Relaxed structures: Fm-3m SnF3(111) on I41/a SrAu2O4(100)

2 cells of SnF3(111) on 1 of SrAu2O4(100), with [1-10] along [010]; the film is strained by +0.6% and −4.1% in the plane and +3.2% along its normal. The learned potential PET-MAD placed the film on the substrate, for up to three pairs of terminations. DFT then relaxed up to 6 Å on each side of the interface, with the rest of the substrate held and the rest of the film rigid, and the same atoms of each slab alone.

The interface (24 Au, 48 F, 48 O, 16 Sn and 12 Sr atoms), relaxed in r2SCAN+rVV10:
148
Lattice="6.1756 0 0 0 10.201 0 0 0 50.4" pbc="T T F"
O 0.914 8 6.654
Au 6.035 6.366 6.892
O 5.31 4.56 7.099
O 4.328 7.287 7.305
O 1.248 0.521 7.644
Sr 6.114 2.442 8.262
Sr 3.256 5.217 8.348
Au 1.55 8.918 8.301
Au 4.583 8.946 8.341
O 4.748 0.519 9.225
O 1.825 7.109 9.209
O 3.986 3.057 9.616
O 0.998 4.581 9.598
Au 3.018 1.291 9.82
Au 0.085 6.352 9.845
O 5.341 8.123 10.092
O 2.163 9.704 10.062
O 1.278 2.072 10.447
O 4.486 5.605 10.472
Sr 0 0.019 11.363
Au 1.546 3.822 11.371
Au 4.639 3.819 11.371
Sr 3.086 7.666 11.388
O 4.836 2.052 12.3
O 1.748 5.599 12.3
O 0.922 8.149 12.717
O 4.01 9.703 12.717
Au 3.088 1.275 12.921
Au 0 6.376 12.921
O 2.166 3.049 13.125
O 5.253 4.602 13.125
O 1.34 0.498 13.543
O 4.428 7.152 13.543
Sr 0 2.55 14.465
Sr 3.088 5.101 14.465
Au 1.544 8.926 14.465
Au 4.632 8.926 14.465
O 4.836 0.498 15.387
O 1.748 7.152 15.387
O 4.01 3.049 15.805
O 0.922 4.602 15.805
Au 3.088 1.275 16.009
Au 0 6.376 16.009
O 5.253 8.149 16.213
O 2.166 9.703 16.213
O 1.34 2.052 16.631
O 4.428 5.599 16.631
Sr 0 0 17.553
Au 1.544 3.825 17.553
Au 4.632 3.825 17.553
Sr 3.088 7.651 17.553
O 4.836 2.052 18.475
O 1.748 5.599 18.475
O 0.922 8.149 18.893
O 4.01 9.703 18.893
Au 3.088 1.275 19.097
Au 0 6.376 19.097
O 2.166 3.049 19.301
O 5.253 4.602 19.301
O 1.332 0.498 19.699
O 4.444 7.162 19.728
Sr 3.09 5.08 20.613
Au 1.526 8.939 20.631
Au 4.64 8.94 20.649
Sr 6.162 2.534 20.65
O 1.752 7.149 21.518
O 4.79 0.488 21.604
O 3.971 3.033 21.779
Au 3.022 1.296 22.136
O 0.912 4.61 22.054
Au 0.034 6.406 22.232
O 5.32 8.197 22.408
O 2.082 9.732 22.393
O 1.266 2.049 22.844
O 4.459 5.679 22.804
Sr 3.1 7.652 23.503
Au 4.497 3.887 23.675
Au 1.532 3.82 23.775
Sr 6.162 0.085 23.887
O 4.515 1.999 24.271
O 2.036 5.559 24.647
F 1.548 8.576 25.212
O 4.041 9.691 25.345
Au 3.211 1.309 25.504
O 2.242 3.081 25.571
Sn 3.48 4.79 25.901
F 3.942 7.054 25.873
F 0.236 1.543 25.967
Sn 2.972 8.644 26.698
F 0.517 4.694 26.889
F 2.149 0.299 27.008
F 4.569 3.233 27.101
Sn 0.354 2.821 27.451
F 3.136 5.377 27.71
F 1.682 7.756 27.811
F 2.153 2.591 28.172
F 4.143 8.926 28.237
F 5.755 1.323 28.502
F 0.126 3.767 29.254
Sn 3.655 1.014 29.418
Sn 0.447 5.929 29.362
F 1.787 0.154 30.745
F 4.875 5.254 30.745
F 5.203 0.194 30.765
F 3.529 2.873 30.789
F 2.115 5.295 30.765
F 0.441 7.973 30.789
Sn 3.499 4.479 31.933
Sn 0.411 9.58 31.933
F 0.387 0.987 33.074
F 2.122 3.709 33.124
F 4.883 3.664 33.1
F 3.475 6.088 33.074
F 1.795 8.764 33.1
F 5.21 8.809 33.124
Sn 0.41 2.778 34.519
Sn 3.498 7.878 34.519
F 2.115 1.894 35.936
F 4.875 1.854 35.916
F 1.787 6.954 35.916
F 5.203 6.995 35.936
F 0.441 4.573 35.96
F 3.529 9.673 35.96
Sn 3.499 1.079 37.105
Sn 0.411 6.179 37.105
F 3.475 2.688 38.245
F 0.387 7.788 38.245
F 2.122 0.309 38.295
F 4.883 0.264 38.271
F 1.795 5.364 38.271
F 5.21 5.409 38.295
Sn 3.469 4.443 39.645
Sn 0.403 9.723 39.784
F 1.672 2.949 40.233
F 5.098 2.735 40.362
F 3.367 6.73 40.502
F 2.172 9.067 41.087
F 5.018 8.789 41.224
F 0.185 5.004 41.537
Sn 0.357 2.945 41.694
F 0.539 1.021 41.9
Sn 3.447 7.906 42.085
F 1.883 6.82 42.829
F 1.704 3.623 42.99
F 4.697 6.568 42.96
F 5.276 3.385 43.156
Sn 0.321 5.468 43.675
F 3.504 9.011 43.653

The strained slab of Fm-3m SnF3(111) alone (48 F and 16 Sn atoms), relaxed in r2SCAN+rVV10:
64
Lattice="6.1756 0 0 0 10.201 0 0 0 32" pbc="T T F"
F 5.673 2.484 7.007
F 2.82 7.013 7.199
Sn 2.935 4.563 7.619
F 0.745 4.733 8.09
F 3.49 9.647 8.401
F 2.012 2.556 8.467
Sn 0.065 2.916 8.775
F 5.049 7.086 8.858
Sn 3.244 7.796 8.952
F 4.444 3.762 9.099
F 2.817 5.794 9.444
F 1.393 8.02 9.509
F 5.69 1.218 9.593
F 0.548 3.618 10.536
Sn 3.567 0.707 10.678
Sn 0.376 6.082 10.766
F 3.712 8.573 10.753
F 1.738 0.147 12.083
F 5.154 0.188 12.102
F 3.48 2.866 12.127
F 4.826 5.248 12.083
F 2.066 5.288 12.102
F 0.392 7.967 12.127
Sn 3.45 4.473 13.271
Sn 0.362 9.573 13.271
F 0.339 0.981 14.411
F 4.834 3.657 14.438
F 3.426 6.081 14.411
F 1.747 8.758 14.438
F 2.073 3.702 14.462
F 5.161 8.803 14.462
Sn 0.362 2.771 15.857
Sn 3.45 7.872 15.857
F 4.826 1.847 17.254
F 2.066 1.888 17.274
F 0.392 4.566 17.298
F 1.738 6.948 17.254
F 5.154 6.988 17.274
F 3.48 9.667 17.298
Sn 3.45 1.072 18.442
Sn 0.362 6.173 18.442
F 2.073 0.302 19.633
F 4.834 0.257 19.609
F 3.426 2.681 19.582
F 1.747 5.357 19.609
F 5.161 5.402 19.633
F 0.339 7.781 19.582
Sn 3.42 4.437 20.983
Sn 0.354 9.716 21.122
F 1.624 2.942 21.571
F 5.049 2.729 21.7
F 3.318 6.724 21.84
F 2.123 9.06 22.425
F 4.969 8.783 22.561
F 0.136 4.997 22.875
Sn 0.308 2.939 23.032
F 0.49 1.015 23.238
Sn 3.398 7.899 23.423
F 1.834 6.814 24.166
F 1.655 3.616 24.328
F 4.648 6.562 24.297
F 5.228 3.378 24.494
Sn 0.272 5.462 25.013
F 3.456 9.004 24.991
